Relaxed structures: R-3c Al2O3(11-23) on Pna21 CdP2(100)

2 cells of Al2O3(11-23) on 3 of CdP2(100), with [01-1-1] along [001]; the film is strained by +4.0% and −0.6% in the plane and −0.9% along its normal. The learned potential PET-MAD placed the film on the substrate, for up to three pairs of terminations. DFT then relaxed up to 6 Å on each side of the interface, with the rest of the substrate held and the rest of the film rigid, and the same atoms of each slab alone.

The strained slab of R-3c Al2O3(11-23) alone (64 Al and 96 O atoms), relaxed in r2SCAN+rVV10:
160
Lattice="5.1701 0 0 0 16.2071 0 0 0 28.8" pbc="T T F"
O 0.483 1.087 6.899
O 3.068 9.19 6.899
O 4.865 3.875 7.003
O 4.09 6.259 7.033
O 2.28 11.979 7.003
O 1.504 14.363 7.033
O 2.015 4.447 7.139
O 4.6 12.55 7.139
Al 3.992 0.862 7.193
Al 0.594 5.523 7.218
Al 1.407 8.965 7.194
Al 3.179 13.627 7.218
Al 1.115 2.811 7.318
O 1.378 7.226 7.338
Al 3.7 10.915 7.318
O 3.963 15.33 7.338
O 2.792 2.019 7.384
O 0.206 10.122 7.384
Al 3.55 4.695 7.949
Al 0.965 12.799 7.948
Al 3.338 7.525 7.972
Al 0.753 15.629 7.972
O 0.205 5.5 9.019
O 2.79 13.603 9.019
O 1.923 0.202 9.126
O 4.509 8.306 9.126
O 4.344 0.815 9.245
Al 2.835 1.937 9.236
O 1.076 2.706 9.171
O 1.759 8.919 9.245
Al 0.249 10.041 9.236
O 3.661 10.809 9.171
O 2.656 6.446 9.348
O 0.071 14.55 9.348
Al 0.875 7.169 9.397
Al 3.46 15.272 9.397
O 3.626 3.588 9.489
O 1.041 11.692 9.489
Al 0.237 4.091 10.155
Al 2.822 12.195 10.155
Al 0.62 1.276 10.378
Al 3.205 9.379 10.378
O 2.46 1.803 11.048
O 5.045 9.907 11.048
O 1.674 4.638 11.19
Al 2.762 6.253 11.163
O 0.88 7.131 11.209
O 4.259 12.741 11.19
Al 0.177 14.357 11.163
O 3.466 15.235 11.209
O 5.022 2.656 11.422
Al 3.148 3.498 11.424
O 4.215 5.126 11.435
O 2.437 10.76 11.422
Al 0.563 11.602 11.424
O 1.63 13.23 11.435
O 3.417 7.967 11.592
O 0.832 16.07 11.592
Al 2.623 0.357 12.211
Al 0.038 8.46 12.211
Al 0.478 5.679 12.465
Al 3.063 13.783 12.465
O 2.267 6.175 13.087
O 4.852 14.278 13.087
O 4.055 0.91 13.24
O 1.47 9.013 13.24
Al 5.122 2.539 13.254
O 3.25 3.38 13.256
Al 2.537 10.642 13.254
O 0.665 11.483 13.256
O 1.438 1.388 13.496
O 4.83 7.022 13.483
Al 2.956 7.864 13.485
O 4.023 9.492 13.496
O 2.245 15.126 13.483
Al 0.371 15.967 13.485
O 0.64 4.228 13.653
O 3.225 12.332 13.653
Al 2.431 4.722 14.272
Al 5.016 12.826 14.272
Al 2.871 1.941 14.526
Al 0.286 10.045 14.526
O 4.66 2.436 15.148
O 2.075 10.54 15.148
O 3.863 5.275 15.301
Al 4.93 6.904 15.315
O 3.058 7.745 15.317
O 1.278 13.379 15.301
Al 2.345 15.008 15.315
O 0.473 15.849 15.317
O 2.053 3.284 15.544
Al 0.179 4.126 15.546
O 4.638 11.387 15.544
Al 2.764 12.229 15.546
O 1.246 5.754 15.558
O 3.831 13.857 15.558
O 3.033 0.49 15.714
O 0.448 8.594 15.714
Al 4.824 0.984 16.333
Al 2.239 9.088 16.333
Al 2.679 6.307 16.587
Al 0.094 14.41 16.587
O 4.468 6.802 17.209
O 1.883 14.905 17.209
O 1.087 1.537 17.362
Al 2.153 3.166 17.376
O 0.281 4.007 17.378
O 3.672 9.64 17.362
Al 4.738 11.27 17.376
O 2.866 12.111 17.378
Al 2.572 0.387 17.607
O 3.639 2.016 17.619
O 1.861 7.649 17.605
Al 5.157 8.491 17.607
O 1.054 10.119 17.619
O 4.446 15.753 17.605
O 2.844 4.86 17.751
O 0.259 12.964 17.751
Al 4.684 5.383 18.422
Al 2.099 13.486 18.422
Al 5.076 2.564 18.645
Al 2.491 10.668 18.645
O 1.682 3.075 19.309
O 4.267 11.178 19.309
O 2.655 0.218 19.446
Al 1.847 7.596 19.41
O 0.07 8.321 19.446
Al 4.432 15.7 19.41
O 0.962 5.85 19.543
O 3.547 13.954 19.543
O 4.229 3.952 19.627
Al 2.464 4.729 19.564
O 1.644 12.056 19.627
Al 5.049 12.833 19.564
O 3.385 6.457 19.678
O 0.8 14.56 19.678
O 5.112 1.158 19.787
O 2.527 9.261 19.787
Al 1.764 1.958 20.843
Al 4.565 7.233 20.822
Al 4.349 10.062 20.843
Al 1.98 15.337 20.822
O 2.522 4.643 21.418
O 5.107 12.746 21.418
Al 4.201 3.844 21.475
O 1.347 7.538 21.47
Al 1.616 11.947 21.475
O 3.932 15.642 21.47
Al 4.719 1.135 21.585
Al 1.328 5.802 21.648
Al 2.134 9.238 21.585
Al 3.913 13.906 21.648
O 3.296 2.21 21.663
O 0.711 10.314 21.663
O 1.224 0.393 21.767
O 0.447 2.778 21.801
O 3.809 8.497 21.767
O 3.032 10.882 21.801
O 4.831 5.565 21.908
O 2.246 13.668 21.908
